Relaxed structures from a DFT study of CCC adsorbed on Mo(110)

They can include metastable forms and reference structures, such as a clean host or a free molecule. Learned potentials proposed many of the starting structures, and made any amorphous part.

A slab (C3Mo64), relaxed in rev-vdW-DF2 with the first 32 atoms held:
67
Lattice="10.9074 0 0 -3.6358 10.2836 0 0 0 22.5" pbc="T T F"
Mo 0 0 6
Mo 2.727 0 6
Mo 5.454 0 6
Mo 8.181 0 6
Mo -0.909 2.571 6
Mo 1.818 2.571 6
Mo 4.545 2.571 6
Mo 7.272 2.571 6
Mo -1.818 5.142 6
Mo 0.909 5.142 6
Mo 3.636 5.142 6
Mo 6.363 5.142 6
Mo -2.727 7.713 6
Mo 0 7.713 6
Mo 2.727 7.713 6
Mo 5.454 7.713 6
Mo 0.909 1.285 8.226
Mo 3.636 1.285 8.226
Mo 6.363 1.285 8.226
Mo 9.089 1.285 8.226
Mo 0 3.856 8.226
Mo 2.727 3.856 8.226
Mo 5.454 3.856 8.226
Mo 8.181 3.856 8.226
Mo -0.909 6.427 8.226
Mo 1.818 6.427 8.226
Mo 4.545 6.427 8.226
Mo 7.272 6.427 8.226
Mo -1.818 8.998 8.226
Mo 0.909 8.998 8.226
Mo 3.636 8.998 8.226
Mo 6.363 8.998 8.226
Mo 1.825 2.55 10.446
Mo 0.904 5.101 10.436
Mo -2.725 7.717 10.446
Mo 2.729 0.004 10.46
Mo 5.462 0.001 10.491
Mo 8.2 0.002 10.457
Mo 4.531 2.576 10.479
Mo 7.269 2.567 10.459
Mo 9.993 2.56 10.47
Mo 3.62 5.141 10.494
Mo 6.374 5.137 10.45
Mo 9.085 5.141 10.451
Mo -0.013 7.727 10.463
Mo 2.726 7.722 10.481
Mo 5.464 7.718 10.452
Mo -3.63 10.283 10.466
Mo 0.954 1.319 12.601
Mo 3.636 1.343 12.631
Mo 6.368 1.28 12.603
Mo 9.075 1.252 12.585
Mo 0.01 3.846 12.557
Mo 5.538 3.818 12.601
Mo 8.186 3.85 12.609
Mo -0.966 6.44 12.593
Mo 4.662 6.396 12.636
Mo 7.286 6.421 12.609
Mo 1.628 6.46 12.589
Mo -1.812 9.01 12.615
Mo 6.397 8.991 12.592
Mo 3.63 8.96 12.682
Mo 0.826 9.09 12.73
Mo 2.808 3.959 12.771
C 3.102 5.625 13.976
C 2.154 8.064 13.965
C 3.073 7.018 14.125

A slab (C3Mo64), relaxed in rev-vdW-DF2 with the first 32 atoms held:
67
Lattice="10.9074 0 0 -3.6358 10.2836 0 0 0 22.5" pbc="T T F"
Mo 0 0 6
Mo 2.727 0 6
Mo 5.454 0 6
Mo 8.181 0 6
Mo -0.909 2.571 6
Mo 1.818 2.571 6
Mo 4.545 2.571 6
Mo 7.272 2.571 6
Mo -1.818 5.142 6
Mo 0.909 5.142 6
Mo 3.636 5.142 6
Mo 6.363 5.142 6
Mo -2.727 7.713 6
Mo 0 7.713 6
Mo 2.727 7.713 6
Mo 5.454 7.713 6
Mo 0.909 1.285 8.226
Mo 3.636 1.285 8.226
Mo 6.363 1.285 8.226
Mo 9.089 1.285 8.226
Mo 0 3.856 8.226
Mo 2.727 3.856 8.226
Mo 5.454 3.856 8.226
Mo 8.181 3.856 8.226
Mo -0.909 6.427 8.226
Mo 1.818 6.427 8.226
Mo 4.545 6.427 8.226
Mo 7.272 6.427 8.226
Mo -1.818 8.998 8.226
Mo 0.909 8.998 8.226
Mo 3.636 8.998 8.226
Mo 6.363 8.998 8.226
Mo 8.192 0.043 10.415
Mo 1.807 2.528 10.415
Mo 5.46 0 10.467
Mo -0.91 2.578 10.466
Mo 4.539 2.571 10.467
Mo 7.264 2.586 10.457
Mo -1.817 5.145 10.461
Mo 0.912 5.119 10.459
Mo 3.624 5.145 10.488
Mo 6.351 5.148 10.476
Mo 0.012 7.706 10.476
Mo 2.739 7.71 10.488
Mo 5.451 7.736 10.458
Mo 8.179 7.71 10.461
Mo -0.901 10.268 10.457
Mo 7.272 10.277 10.466
Mo 0.912 1.284 12.577
Mo 3.641 1.271 12.613
Mo 6.357 1.3 12.614
Mo 9.087 1.288 12.577
Mo 2.733 3.787 12.647
Mo 5.515 3.797 12.631
Mo -0.003 3.861 12.594
Mo 8.18 3.871 12.608
Mo -0.869 6.429 12.605
Mo 7.231 6.426 12.605
Mo -1.817 8.983 12.608
Mo 6.366 8.995 12.594
Mo 0.848 9.056 12.632
Mo 3.632 9.068 12.647
Mo 4.589 6.38 12.698
Mo 1.774 6.474 12.698
C 3.121 5.148 14.083
C 3.243 7.706 14.083
C 3.182 6.427 14.478

A slab (C3Mo64), relaxed in rev-vdW-DF2 with the first 32 atoms held:
67
Lattice="10.9074 0 0 -3.6358 10.2836 0 0 0 22.5" pbc="T T F"
Mo 0 0 6
Mo 2.727 0 6
Mo 5.454 0 6
Mo 8.181 0 6
Mo -0.909 2.571 6
Mo 1.818 2.571 6
Mo 4.545 2.571 6
Mo 7.272 2.571 6
Mo -1.818 5.142 6
Mo 0.909 5.142 6
Mo 3.636 5.142 6
Mo 6.363 5.142 6
Mo -2.727 7.713 6
Mo 0 7.713 6
Mo 2.727 7.713 6
Mo 5.454 7.713 6
Mo 0.909 1.285 8.226
Mo 3.636 1.285 8.226
Mo 6.363 1.285 8.226
Mo 9.089 1.285 8.226
Mo 0 3.856 8.226
Mo 2.727 3.856 8.226
Mo 5.454 3.856 8.226
Mo 8.181 3.856 8.226
Mo -0.909 6.427 8.226
Mo 1.818 6.427 8.226
Mo 4.545 6.427 8.226
Mo 7.272 6.427 8.226
Mo -1.818 8.998 8.226
Mo 0.909 8.998 8.226
Mo 3.636 8.998 8.226
Mo 6.363 8.998 8.226
Mo 6.374 5.185 10.415
Mo -0.011 7.67 10.415
Mo 0.001 0.003 10.461
Mo 5.442 0.003 10.488
Mo 8.169 0.007 10.476
Mo 1.83 2.564 10.476
Mo 4.557 2.568 10.488
Mo 7.269 2.594 10.459
Mo 9.997 2.568 10.461
Mo 0.917 5.127 10.457
Mo 3.642 5.142 10.467
Mo 9.09 5.135 10.466
Mo -2.728 7.72 10.466
Mo 2.721 7.713 10.467
Mo 5.445 7.728 10.458
Mo -0.906 10.261 10.459
Mo 0.949 1.286 12.605
Mo 9.05 1.284 12.605
Mo 0.002 3.841 12.608
Mo 2.665 3.914 12.632
Mo 5.449 3.926 12.647
Mo 8.183 3.853 12.594
Mo -0.906 6.425 12.577
Mo 1.823 6.413 12.614
Mo 4.539 6.442 12.613
Mo 7.269 6.429 12.577
Mo 0.915 8.928 12.647
Mo 3.697 8.94 12.632
Mo -1.822 9.002 12.594
Mo 6.362 9.013 12.608
Mo 6.407 1.239 12.699
Mo 3.591 1.331 12.698
C 4.938 0.007 14.084
C 5.057 2.565 14.083
C 4.998 1.286 14.478
